Relaxed crystal structures

Ta2MoTe6 (C2/m), relaxed in r2SCAN+D4:
{"group": "C2/m", "cell": {"a": 17.788, "b": 3.653, "c": 8.206, "beta": 112.57}, "sites": [["Ta", "4i", 0.3564, 0, 0.7218], ["Mo", "2a", 0, 0, 0], ["Te", "4i", 0.1672, 0, 0.0557], ["Te", "4i", 0.1772, 0, 0.56], ["Te", "4i", 0.4902, 0, 0.2499]]}

MoTe2 (P21/m), relaxed in r2SCAN+D4:
{"group": "P2_1/m", "cell": {"a": 6.324, "b": 3.491, "c": 14.316, "beta": 92.45}, "sites": [["Mo", "2e", 0.1809, 0.25, 0.0073], ["Mo", "2e", 0.3205, 0.75, 0.507], ["Te", "2e", 0.5827, 0.25, 0.1016], ["Te", "2e", 0.0916, 0.75, 0.1436], ["Te", "2e", 0.5655, 0.75, 0.3565], ["Te", "2e", 0.0622, 0.25, 0.3983]]}

TaTe2 (C2/m), relaxed in r2SCAN+D4:
{"group": "C2/m", "cell": {"a": 19.383, "b": 3.672, "c": 9.551, "beta": 134.22}, "sites": [["Ta", "2a", 0, 0, 0], ["Ta", "4i", 0.639, 0, 0.9878], ["Te", "4i", 0.647, 0, 0.2778], ["Te", "4i", 0.2945, 0, 0.2076], ["Te", "4i", 0.9935, 0, 0.2917]]}

MoTe2 (P-62c), relaxed in r2SCAN+D4:
{"group": "P-62c", "cell": {"a": 9.38, "c": 14.975}, "sites": [["Mo", "2c", "1/3", "2/3", 0.25], ["Mo", "6h", 0.4778, 0.0959, 0.25], ["Mo", "6h", 0.19, 0.2396, 0.25], ["Te", "4f", "2/3", "1/3", 0.1296], ["Te", "12i", 0.8104, 0.7606, 0.1309], ["Te", "12i", 0.5233, 0.9039, 0.1299]]}

MoTe2 (P-62c), relaxed in r2SCAN+D4:
{"group": "P-62c", "cell": {"a": 12.783, "c": 14.974}, "sites": [["Mo", "2c", "1/3", "2/3", 0.25], ["Mo", "6h", 0.4091, 0.9738, 0.25], ["Mo", "6h", 0.4878, 0.2805, 0.25], ["Mo", "6h", 0.6407, 0.8967, 0.25], ["Mo", "6h", 0.8726, 0.8203, 0.25], ["Te", "4f", "2/3", "1/3", 0.1293], ["Te", "12i", 0.7437, 0.6417, 0.1299], ["Te", "12i", 0.82, 0.9475, 0.1303], ["Te", "12i", 0.9732, 0.5635, 0.1314], ["Te", "12i", 0.2057, 0.4878, 0.1299]]}

MoTe2 (R32), relaxed in r2SCAN+D4:
{"group": "R32", "cell": {"a": 12.782, "c": 44.979}, "sites": [["Mo", "6c", 0, 0, 0.4168], ["Mo", "18f", 0.4099, 0.9736, 0.0833], ["Mo", "18f", 0.4881, 0.2823, 0.0834], ["Mo", "18f", 0.6414, 0.8975, 0.0833], ["Mo", "18f", 0.8723, 0.8206, 0.0834], ["Te", "6c", 0, 0, 0.7099], ["Te", "18f", 0.7437, 0.6412, 0.0435], ["Te", "18f", 0.8205, 0.948, 0.0435], ["Te", "18f", 0.9737, 0.5639, 0.0437], ["Te", "18f", 0.2059, 0.4877, 0.0434], ["Te", "6c", 0, 0, 0.7901], ["Te", "18f", 0.7431, 0.6404, 0.123], ["Te", "18f", 0.8206, 0.9485, 0.1233], ["Te", "18f", 0.9747, 0.5644, 0.1232], ["Te", "18f", 0.2056, 0.4867, 0.1232]]}
